Relaxed structures: amorphous Al0.5Si0.5O0.7N0.7 on 4H-SiC

The learned potential PET-MAD made the insulator by melting and quenching. DFT then relaxed each cell, the stacks only partly.

A periodic stack with two interfaces, and hydrogen caps where the channel is cut (Al26C120H24N42O40Si146), relaxed in r2SCAN:
398
Lattice="9.2284 5.328 0 -9.2284 5.328 0 0 0 47.0568" pbc="T T T"
Si -1.549 2.702 0.003
Si -6.197 5.327 0.041
Si 3.042 5.356 0.018
Si -1.528 7.995 0.015
Si 4.635 2.676 0.074
Si 6.165 5.307 0.08
C 3.059 1.804 0.549
C -3.08 1.778 0.603
C -0.015 1.796 0.602
C 4.605 4.449 0.623
C -7.709 4.457 0.615
C -4.644 4.456 0.637
C -1.545 4.471 0.616
C 7.707 4.456 0.648
C 3.072 7.143 0.6
C 1.524 4.476 0.653
C -3.077 7.106 0.654
C 0.015 7.172 0.655
Si -3.075 1.775 2.515
Si -0.007 1.78 2.501
Si 3.072 1.782 2.505
Si -4.623 4.438 2.519
Si -1.538 4.444 2.505
Si 1.532 4.446 2.514
Si 4.613 4.439 2.529
Si -3.072 7.098 2.529
Si 0.007 7.117 2.519
Si 3.071 7.116 2.5
Si -1.527 9.771 2.523
Si 1.532 9.764 2.513
C -1.538 0.888 3.142
C 1.538 0.888 3.142
C -6.152 3.552 3.142
C -3.076 3.552 3.142
C 0 3.552 3.142
C 3.076 3.552 3.142
C 6.152 3.552 3.142
C -4.614 6.216 3.142
C -1.538 6.216 3.142
C 1.538 6.216 3.142
C 4.614 6.216 3.142
C 0 8.88 3.142
Si -1.538 0.888 5.036
Si 1.538 0.888 5.036
Si -6.152 3.552 5.036
Si -3.076 3.552 5.036
Si 0 3.552 5.036
Si 3.076 3.552 5.036
Si 6.152 3.552 5.036
Si -4.614 6.216 5.036
Si -1.538 6.216 5.036
Si 1.538 6.216 5.036
Si 4.614 6.216 5.036
Si 0 8.88 5.036
C -3.076 1.776 5.666
C 0 1.776 5.666
C 3.076 1.776 5.666
C -7.69 4.44 5.666
C -4.614 4.44 5.666
C -1.538 4.44 5.666
C 1.538 4.44 5.666
C 4.614 4.44 5.666
C 7.69 4.44 5.666
C -3.076 7.104 5.666
C 0 7.104 5.666
C 3.076 7.104 5.666
Si -3.076 1.776 7.554
Si 0 1.776 7.554
Si 3.076 1.776 7.554
Si -7.69 4.44 7.554
Si -4.614 4.44 7.554
Si -1.538 4.44 7.554
Si 1.538 4.44 7.554
Si 4.614 4.44 7.554
Si 7.69 4.44 7.554
Si -3.076 7.104 7.554
Si 0 7.104 7.554
Si 3.076 7.104 7.554
C 0 0 8.178
C -4.614 2.664 8.178
C -1.538 2.664 8.178
C 1.538 2.664 8.178
C 4.614 2.664 8.178
C -6.152 5.328 8.178
C -3.076 5.328 8.178
C 0 5.328 8.178
C 3.076 5.328 8.178
C 6.152 5.328 8.178
C -1.538 7.992 8.178
C 1.538 7.992 8.178
Si 0 0 10.071
Si -4.614 2.664 10.071
Si -1.538 2.664 10.071
Si 1.538 2.664 10.071
Si 4.614 2.664 10.071
Si -6.152 5.328 10.071
Si -3.076 5.328 10.071
Si 0 5.328 10.071
Si 3.076 5.328 10.071
Si 6.152 5.328 10.071
Si -1.538 7.992 10.071
Si 1.538 7.992 10.071
C -3.076 1.776 10.702
C 0 1.776 10.702
C 3.076 1.776 10.702
C -7.69 4.44 10.702
C -4.614 4.44 10.702
C -1.538 4.44 10.702
C 1.538 4.44 10.702
C 4.614 4.44 10.702
C 7.69 4.44 10.702
C -3.076 7.104 10.702
C 0 7.104 10.702
C 3.076 7.104 10.702
H -3.076 1.776 11.772
H 0 1.776 11.772
H 3.076 1.776 11.772
H -7.69 4.44 11.772
H -4.614 4.44 11.772
H -1.538 4.44 11.772
H 1.538 4.44 11.772
H 4.614 4.44 11.772
H 7.69 4.44 11.772
H -3.076 7.104 11.772
H 0 7.104 11.772
H 3.076 7.104 11.772
H -3.076 1.776 15.632
H 0 1.776 15.632
H 3.076 1.776 15.632
H -7.69 4.44 15.632
H -4.614 4.44 15.632
H -1.538 4.44 15.632
H 1.538 4.44 15.632
H 4.614 4.44 15.632
H 7.69 4.44 15.632
H -3.076 7.104 15.632
H 0 7.104 15.632
H 3.076 7.104 15.632
C -3.076 1.776 16.702
C 0 1.776 16.702
C 3.076 1.776 16.702
C -7.69 4.44 16.702
C -4.614 4.44 16.702
C -1.538 4.44 16.702
C 1.538 4.44 16.702
C 4.614 4.44 16.702
C 7.69 4.44 16.702
C -3.076 7.104 16.702
C 0 7.104 16.702
C 3.076 7.104 16.702
Si 0 0 17.333
Si -4.614 2.664 17.333
Si -1.538 2.664 17.333
Si 1.538 2.664 17.333
Si 4.614 2.664 17.333
Si -6.152 5.328 17.333
Si -3.076 5.328 17.333
Si 0 5.328 17.333
Si 3.076 5.328 17.333
Si 6.152 5.328 17.333
Si -1.538 7.992 17.333
Si 1.538 7.992 17.333
C 0 0 19.227
C -4.614 2.664 19.227
C -1.538 2.664 19.227
C 1.538 2.664 19.227
C 4.614 2.664 19.227
C -6.152 5.328 19.227
C -3.076 5.328 19.227
C 0 5.328 19.227
C 3.076 5.328 19.227
C 6.152 5.328 19.227
C -1.538 7.992 19.227
C 1.538 7.992 19.227
Si -3.076 1.776 19.85
Si 0 1.776 19.85
Si 3.076 1.776 19.85
Si -7.69 4.44 19.85
Si -4.614 4.44 19.85
Si -1.538 4.44 19.85
Si 1.538 4.44 19.85
Si 4.614 4.44 19.85
Si 7.69 4.44 19.85
Si -3.076 7.104 19.85
Si 0 7.104 19.85
Si 3.076 7.104 19.85
C -3.076 1.776 21.738
C 0 1.776 21.738
C 3.076 1.776 21.738
C -7.69 4.44 21.738
C -4.614 4.44 21.738
C -1.538 4.44 21.738
C 1.538 4.44 21.738
C 4.614 4.44 21.738
C 7.69 4.44 21.738
C -3.076 7.104 21.738
C 0 7.104 21.738
C 3.076 7.104 21.738
Si -1.538 0.888 22.369
Si 1.538 0.888 22.369
Si -6.152 3.552 22.369
Si -3.076 3.552 22.369
Si 0 3.552 22.369
Si 3.076 3.552 22.369
Si 6.152 3.552 22.369
Si -4.614 6.216 22.369
Si -1.538 6.216 22.369
Si 1.538 6.216 22.369
Si 4.614 6.216 22.369
Si 0 8.88 22.369
C -1.538 0.888 24.262
C 1.538 0.888 24.262
C -6.152 3.552 24.262
C -3.076 3.552 24.262
C 0 3.552 24.262
C 3.076 3.552 24.262
C 6.152 3.552 24.262
C -4.614 6.216 24.262
C -1.538 6.216 24.262
C 1.538 6.216 24.262
C 4.614 6.216 24.262
C 0 8.88 24.262
Si -3.069 1.775 24.884
Si 0.001 1.766 24.886
Si -4.615 4.438 24.864
Si -1.529 4.424 24.875
Si 1.546 4.446 24.886
Si 4.615 4.436 24.912
Si -6.155 7.095 24.909
Si -3.089 7.11 24.881
Si 0.007 7.095 24.888
Si 3.076 7.094 24.9
Si -1.54 9.758 24.907
Si 1.537 9.767 24.939
C -4.598 4.423 26.735
C 0.006 1.735 26.761
C -3.054 1.764 26.767
C -1.515 4.389 26.773
C 1.558 4.432 26.759
C 4.622 4.418 26.803
C -6.166 7.068 26.796
C -3.108 7.096 26.759
C 0.01 7.064 26.756
C 3.089 7.08 26.79
C -1.541 9.723 26.809
C 1.541 9.747 26.895
Si -4.601 2.656 27.322
Si -3.057 5.313 27.254
Si -1.501 2.605 27.408
Si 1.53 2.652 27.364
Si 0.02 5.277 27.389
Si 6.151 5.307 27.432
Si -1.539 7.925 27.36
Si 4.566 2.646 27.475
Si -6.111 5.304 27.48
Si 3.096 5.29 27.46
Si 1.536 7.942 27.462
Si -0.025 10.629 27.459
O -2.941 5.291 28.939
O -4.553 2.727 29.005
O 1.425 2.838 28.964
O -1.555 7.611 28.969
O -1.314 2.439 29.144
O 4.38 2.681 29.075
O -5.796 5.188 29.069
O 8.931 5.403 29.091
N 6.168 5.569 29.132
O 1.508 7.725 29.065
N -0.084 5.232 29.189
N 3.113 5.316 29.23
Si -1.563 6.155 29.695
Al -4.39 4.434 29.775
Si 7.627 6.114 29.817
Al 4.637 6.381 29.837
Al 1.517 6.173 29.863
Al 0.171 3.419 30.134
Al 3.34 3.503 30.233
O 1.699 2.978 31.247
N -1.784 6.151 31.268
N -3.831 4.161 31.443
N 7.491 6.097 31.494
O -1.125 3.442 31.625
N 1.605 5.984 31.646
N 4.645 6.634 31.63
N 4.298 3.997 31.769
Si -2.307 4.751 31.895
Al 5.89 5.192 32.179
Al 3.288 5.533 32.289
Al -4.833 2.958 32.417
Si -1.292 1.999 32.623
O -6.556 6.18 32.73
Si 1.19 7.179 32.715
Si 1.776 2.26 32.764
O 0.254 1.82 33.092
N 2.565 8.006 33.146
N -0.292 7.487 33.339
Al 4.425 3.384 33.581
O -2.066 4.985 33.555
N 6.212 4.251 33.792
N 2.499 3.269 33.904
N -2.356 2.119 33.969
N -4.771 4.068 34.017
Si -5.752 5.596 34.036
O 3.816 5.598 33.979
Si -0.807 6.066 34.229
Al -1.431 8.703 34.248
O -4.625 6.804 34.264
Al -2.957 3.797 34.67
N 0.412 5.113 34.721
Si 3.028 8.629 34.667
O -1.839 7.102 35.103
Si 1.53 3.963 35.164
N -6.919 4.784 35.171
Al 7.116 5.918 35.216
N -0.659 10.006 35.293
Si 3.671 5.851 35.531
Al -3.451 6.627 35.638
N 3.217 7.478 35.919
O 0.965 2.68 36.043
N -3.074 4.888 36.121
Si 0.807 9.92 36.129
O 2.691 4.714 36.16
O 5.132 5.661 36.294
N -1.545 1.759 36.744
O -4.139 7.74 36.718
Si 0.125 1.902 37.185
N 1.134 8.527 37.377
N -8.39 5.663 37.53
Si 2.675 7.758 37.527
Si -2.753 4.91 37.745
Al 4.656 5.338 37.982
Si -2.466 1.879 38.12
O -1.253 5.337 38.199
Al -4.678 7.403 38.287
N -3.249 3.324 38.51
O -6.041 3.843 38.502
N 3.203 6.436 38.487
Si 1.282 9.736 38.611
N 0.19 2.708 38.672
N -3.953 5.749 38.717
N 6.31 5.795 38.824
O 2.906 2.08 38.86
O 4.869 3.792 38.955
Si -4.563 4.256 39.224
Al -0.329 4.352 39.207
Si 1.651 2.709 39.576
Si 6.085 4.492 39.862
Al 2.358 6.057 40.037
N 1.423 4.482 40.118
N 1.022 9.651 40.317
O -2.145 8.7 40.428
O -1.173 4.013 40.773
O -4.809 4.237 40.824
O 5.293 5.181 41.103
N 1.421 2.062 41.18
O 2.017 7.257 41.226
Al -7.725 5.661 41.487
Al 0.66 3.621 41.612
Si 1.052 8.476 41.737
Al -4.095 5.201 42.029
O -2.443 6.031 41.951
Al -1.957 7.921 41.987
Si -1.596 4.599 42.221
N -0.253 7.761 42.631
Si 5.688 5.274 42.654
N -7.608 4.464 42.863
O -2.997 3.904 43.01
N -0.205 4.225 43.029
O 7.041 6.147 43.015
O -5.045 6.169 43.02
N 6.111 3.627 43.115
O 4.381 6.01 43.232
Al 3.626 6.78 44.536
Al -0.089 7.232 44.459
Al -1.45 0.895 44.56
Si -7.781 4.497 44.553
Si -3.134 3.608 44.702
Al 0.052 3.916 44.742
Al -4.779 6.193 44.676
Si -2.935 8.775 44.743
N -1.626 2.757 45.247
N -9.147 5.37 45.24
N 1.533 8.173 45.188
N -4.48 2.692 45.268
N -3.324 5.207 45.327
O 1.307 2.882 45.403
O 6.313 5.075 45.437
O -6.326 5.355 45.367
N 0.005 5.598 45.379
O -4.373 7.936 45.403
N -1.595 7.997 45.358
O 3.087 5.455 45.476
Si 0.007 0.024 47.003
Si -4.615 2.689 47.021
Si 1.491 2.737 47.008
Si -3.097 5.337 47.045
Si 0.002 5.438 47.044
Si 1.536 8.024 46.975

A periodic stack with two interfaces, and hydrogen caps where the channel is cut (Al26C120H24N42O40Si146), relaxed in r2SCAN:
398
Lattice="9.2284 5.328 0 -9.2284 5.328 0 0 0 45.3242" pbc="T T T"
Si 0.025 0.052 -0.002
Si -6.099 5.365 0
Si -0.011 5.391 0.03
Si -4.573 2.686 0.073
Si 1.612 8.048 0.068
C 3.133 1.829 0.52
C 7.678 4.481 0.526
C -3.05 1.802 0.627
C -1.523 4.448 0.62
C 1.518 4.449 0.633
C -7.657 4.511 0.637
C -4.591 4.463 0.641
C 4.618 4.474 0.633
C -3.014 7.135 0.63
C 3.127 7.098 0.643
C -0.005 1.793 0.667
C 0.041 7.157 0.664
Si -3.07 1.776 2.523
Si -0.003 1.783 2.527
Si 3.087 1.786 2.481
Si -4.611 4.443 2.522
Si -1.535 4.436 2.51
Si 1.532 4.44 2.511
Si 4.615 4.444 2.515
Si 7.682 4.447 2.482
Si -7.683 4.457 2.52
Si -3.064 7.11 2.512
Si 0.004 7.112 2.531
Si 3.087 7.096 2.523
C -1.538 0.888 3.142
C 1.538 0.888 3.142
C -6.152 3.552 3.142
C -3.076 3.552 3.142
C 0 3.552 3.142
C 3.076 3.552 3.142
C 6.152 3.552 3.142
C -4.614 6.216 3.142
C -1.538 6.216 3.142
C 1.538 6.216 3.142
C 4.614 6.216 3.142
C 0 8.88 3.142
Si -1.538 0.888 5.036
Si 1.538 0.888 5.036
Si -6.152 3.552 5.036
Si -3.076 3.552 5.036
Si 0 3.552 5.036
Si 3.076 3.552 5.036
Si 6.152 3.552 5.036
Si -4.614 6.216 5.036
Si -1.538 6.216 5.036
Si 1.538 6.216 5.036
Si 4.614 6.216 5.036
Si 0 8.88 5.036
C -3.076 1.776 5.666
C 0 1.776 5.666
C 3.076 1.776 5.666
C -7.69 4.44 5.666
C -4.614 4.44 5.666
C -1.538 4.44 5.666
C 1.538 4.44 5.666
C 4.614 4.44 5.666
C 7.69 4.44 5.666
C -3.076 7.104 5.666
C 0 7.104 5.666
C 3.076 7.104 5.666
Si -3.076 1.776 7.554
Si 0 1.776 7.554
Si 3.076 1.776 7.554
Si -7.69 4.44 7.554
Si -4.614 4.44 7.554
Si -1.538 4.44 7.554
Si 1.538 4.44 7.554
Si 4.614 4.44 7.554
Si 7.69 4.44 7.554
Si -3.076 7.104 7.554
Si 0 7.104 7.554
Si 3.076 7.104 7.554
C 0 0 8.178
C -4.614 2.664 8.178
C -1.538 2.664 8.178
C 1.538 2.664 8.178
C 4.614 2.664 8.178
C -6.152 5.328 8.178
C -3.076 5.328 8.178
C 0 5.328 8.178
C 3.076 5.328 8.178
C 6.152 5.328 8.178
C -1.538 7.992 8.178
C 1.538 7.992 8.178
Si 0 0 10.071
Si -4.614 2.664 10.071
Si -1.538 2.664 10.071
Si 1.538 2.664 10.071
Si 4.614 2.664 10.071
Si -6.152 5.328 10.071
Si -3.076 5.328 10.071
Si 0 5.328 10.071
Si 3.076 5.328 10.071
Si 6.152 5.328 10.071
Si -1.538 7.992 10.071
Si 1.538 7.992 10.071
C -3.076 1.776 10.702
C 0 1.776 10.702
C 3.076 1.776 10.702
C -7.69 4.44 10.702
C -4.614 4.44 10.702
C -1.538 4.44 10.702
C 1.538 4.44 10.702
C 4.614 4.44 10.702
C 7.69 4.44 10.702
C -3.076 7.104 10.702
C 0 7.104 10.702
C 3.076 7.104 10.702
H -3.076 1.776 11.772
H 0 1.776 11.772
H 3.076 1.776 11.772
H -7.69 4.44 11.772
H -4.614 4.44 11.772
H -1.538 4.44 11.772
H 1.538 4.44 11.772
H 4.614 4.44 11.772
H 7.69 4.44 11.772
H -3.076 7.104 11.772
H 0 7.104 11.772
H 3.076 7.104 11.772
H -3.076 1.776 15.632
H 0 1.776 15.632
H 3.076 1.776 15.632
H -7.69 4.44 15.632
H -4.614 4.44 15.632
H -1.538 4.44 15.632
H 1.538 4.44 15.632
H 4.614 4.44 15.632
H 7.69 4.44 15.632
H -3.076 7.104 15.632
H 0 7.104 15.632
H 3.076 7.104 15.632
C -3.076 1.776 16.702
C 0 1.776 16.702
C 3.076 1.776 16.702
C -7.69 4.44 16.702
C -4.614 4.44 16.702
C -1.538 4.44 16.702
C 1.538 4.44 16.702
C 4.614 4.44 16.702
C 7.69 4.44 16.702
C -3.076 7.104 16.702
C 0 7.104 16.702
C 3.076 7.104 16.702
Si 0 0 17.333
Si -4.614 2.664 17.333
Si -1.538 2.664 17.333
Si 1.538 2.664 17.333
Si 4.614 2.664 17.333
Si -6.152 5.328 17.333
Si -3.076 5.328 17.333
Si 0 5.328 17.333
Si 3.076 5.328 17.333
Si 6.152 5.328 17.333
Si -1.538 7.992 17.333
Si 1.538 7.992 17.333
C 0 0 19.227
C -4.614 2.664 19.227
C -1.538 2.664 19.227
C 1.538 2.664 19.227
C 4.614 2.664 19.227
C -6.152 5.328 19.227
C -3.076 5.328 19.227
C 0 5.328 19.227
C 3.076 5.328 19.227
C 6.152 5.328 19.227
C -1.538 7.992 19.227
C 1.538 7.992 19.227
Si -3.076 1.776 19.85
Si 0 1.776 19.85
Si 3.076 1.776 19.85
Si -7.69 4.44 19.85
Si -4.614 4.44 19.85
Si -1.538 4.44 19.85
Si 1.538 4.44 19.85
Si 4.614 4.44 19.85
Si 7.69 4.44 19.85
Si -3.076 7.104 19.85
Si 0 7.104 19.85
Si 3.076 7.104 19.85
C -3.076 1.776 21.738
C 0 1.776 21.738
C 3.076 1.776 21.738
C -7.69 4.44 21.738
C -4.614 4.44 21.738
C -1.538 4.44 21.738
C 1.538 4.44 21.738
C 4.614 4.44 21.738
C 7.69 4.44 21.738
C -3.076 7.104 21.738
C 0 7.104 21.738
C 3.076 7.104 21.738
Si -1.538 0.888 22.369
Si 1.538 0.888 22.369
Si -6.152 3.552 22.369
Si -3.076 3.552 22.369
Si 0 3.552 22.369
Si 3.076 3.552 22.369
Si 6.152 3.552 22.369
Si -4.614 6.216 22.369
Si -1.538 6.216 22.369
Si 1.538 6.216 22.369
Si 4.614 6.216 22.369
Si 0 8.88 22.369
C -1.538 0.888 24.262
C 1.538 0.888 24.262
C -6.152 3.552 24.262
C -3.076 3.552 24.262
C 0 3.552 24.262
C 3.076 3.552 24.262
C 6.152 3.552 24.262
C -4.614 6.216 24.262
C -1.538 6.216 24.262
C 1.538 6.216 24.262
C 4.614 6.216 24.262
C 0 8.88 24.262
Si -0.006 1.77 24.862
Si -4.609 4.433 24.88
Si -1.533 4.438 24.904
Si 1.538 4.435 24.917
Si 4.607 4.434 24.901
Si -6.158 7.096 24.869
Si -3.071 7.099 24.924
Si -0.016 7.101 24.947
Si 3.072 7.097 24.872
Si 6.152 7.101 24.872
Si -1.543 9.759 24.894
Si 1.529 9.761 24.881
C -0.03 1.744 26.703
C -6.186 7.051 26.74
C 3.052 7.08 26.724
C 6.14 7.087 26.741
C -4.611 4.4 26.786
C -1.536 4.415 26.798
C 1.53 4.404 26.844
C 4.588 4.404 26.784
C -3.093 7.064 26.838
C -1.56 9.745 26.771
C 1.503 9.733 26.767
C -0.049 7.085 26.929
Si -6.177 5.262 27.303
Si 4.601 7.934 27.311
Si -1.54 2.625 27.39
Si 1.486 2.584 27.352
Si -3.064 5.269 27.446
Si 6.134 5.31 27.36
Si 9.188 5.317 27.377
Si -4.67 7.94 27.404
Si 1.536 7.965 27.406
Si -0.011 5.27 27.483
Si 3.074 5.323 27.464
Si -1.631 8.035 27.564
O 1.44 2.272 28.979
O -1.419 2.586 28.989
O -6.179 5.175 28.986
O 9.063 5.388 28.996
O 4.554 7.83 29.021
O 1.742 7.987 29.044
O -2.989 5.12 29.075
N 6.062 5.455 29.069
N -4.847 7.73 29.093
O 0.116 5.198 29.157
N 3.188 5.564 29.163
N -2.005 8.326 29.284
Si 4.674 6.171 29.724
Al -6.362 6.895 29.715
Al -5.917 3.632 29.931
Al -0.4 1.557 29.996
Si -3.494 7.797 30.078
Si 7.09 4.596 30.184
Al 1.969 6.537 30.251
Si 0.01 4.519 30.671
Si -3.007 4.905 30.718
O 0.16 2.87 31.119
N -4.493 4.107 31.222
N 7.865 5.756 31.187
N -3.488 6.508 31.238
O 2.667 7.9 31.219
N 5.856 3.737 31.27
O -6.531 6.432 31.338
N -1.517 4.607 31.441
N 4.755 6.246 31.409
N 1.297 5.327 31.471
Al -5.11 5.755 31.991
Al 4.172 7.83 32.181
Si 4.929 4.822 32.328
Al -2.803 7.643 32.588
O -1.082 7.896 32.642
Al -0.808 3.374 32.704
Si 7.614 5.926 32.864
Si 1.869 4.752 32.995
N 3.536 4.181 33.115
N -1.995 2.203 33.461
N 6.304 4.934 33.477
O -0.205 10.447 33.495
O 0.697 3.734 33.579
O -5.724 5.25 33.595
Si -0.245 8.626 33.806
N -4.042 7.247 33.933
Al -7.536 5.015 33.998
N 4.281 7.634 33.984
N 1.389 8.562 34.047
O -3.287 4.538 34.213
O 1.866 5.773 34.31
Si -3.389 2.857 34.386
Si -4.379 5.71 34.561
Al 4.028 3.232 34.679
Al 2.601 7.504 34.907
Si 6.709 4.387 35.016
N -1.275 8.457 35.179
O -7.395 5.887 35.455
O 5.288 4.024 35.763
Al 1.63 4.913 35.936
O -3.299 2.702 36.026
O -4.867 5.832 36.101
N 7.459 5.314 36.18
N 3.046 3.747 36.336
O 1.909 6.559 36.491
Si -6.384 5.309 36.6
N 3.016 8.884 36.666
Si -1.019 9.251 36.706
O -1.531 5.016 37.036
Al 6.732 6.665 37.041
O -1.072 2.266 37.091
Si 4.385 4.611 37.136
Al -4.653 2.784 37.22
O 0.788 3.914 37.197
O 0.463 9.325 37.343
N 4.848 6.243 37.493
Si -0.788 3.714 37.637
Al 1.422 7.747 37.638
O -2.081 8.388 37.687
Al 2.177 2.71 37.845
Al -1.697 6.525 37.874
N -6.955 6.146 38.025
N -0.082 7.016 38.599
N 4.494 3.859 38.703
O -3.656 3.001 38.849
Al -7.885 4.783 38.785
O -3.168 6.298 38.807
Al 6.299 3.716 39.148
O 2.134 8.486 39.144
N -0.961 3.408 39.343
N 6.854 5.506 39.358
Al 5.224 6.537 39.541
N 1.957 3.405 39.654
Si 3.358 4.397 39.936
O -0.024 9.693 39.937
N 3.338 6.144 40.007
Si -2.554 3.403 40.112
Si -0.342 7.806 40.051
Si 0.39 3.119 40.337
Si -3.082 6.292 40.399
Si 2.408 7.504 40.489
Si 8.093 5.547 40.557
N -2.076 7.824 40.65
N -2.442 4.846 41.006
N -0.066 1.542 41.149
N -3.15 2.115 41.152
O -4.456 6.586 41.2
N 0.805 7.327 41.194
O 4.282 4.142 41.349
O 3.301 8.552 41.336
O 0.236 4.143 41.608
O 7.561 4.842 41.902
Al -2.341 8.659 42.375
Al -1.571 4.694 42.658
Si -3.172 1.861 42.803
Si -0.041 1.701 42.89
Si 4.399 4.462 42.938
Al -4.426 6.331 42.893
Al -6.043 3.548 42.978
Al 1.301 4.373 42.993
Al 0.395 7.247 42.96
N -1.622 2.545 43.482
N 5.667 5.596 43.523
N -4.174 8.223 43.514
N 1.209 2.651 43.592
N 2.943 5.008 43.585
O -5.856 5.29 43.615
N -3.004 5.431 43.614
N -0.039 5.511 43.627
O -1.226 8.004 43.619
O 0.061 0.269 43.698
O -4.471 2.745 43.672
N 1.748 8.117 43.737
Si -1.524 2.677 45.312
Si 1.506 2.662 45.285
Si 4.743 2.741 45.292
Si 3.044 5.311 45.303
Si -3.031 5.359 45.292
Si 6.087 5.393 45.254
Si -1.47 8.015 45.316
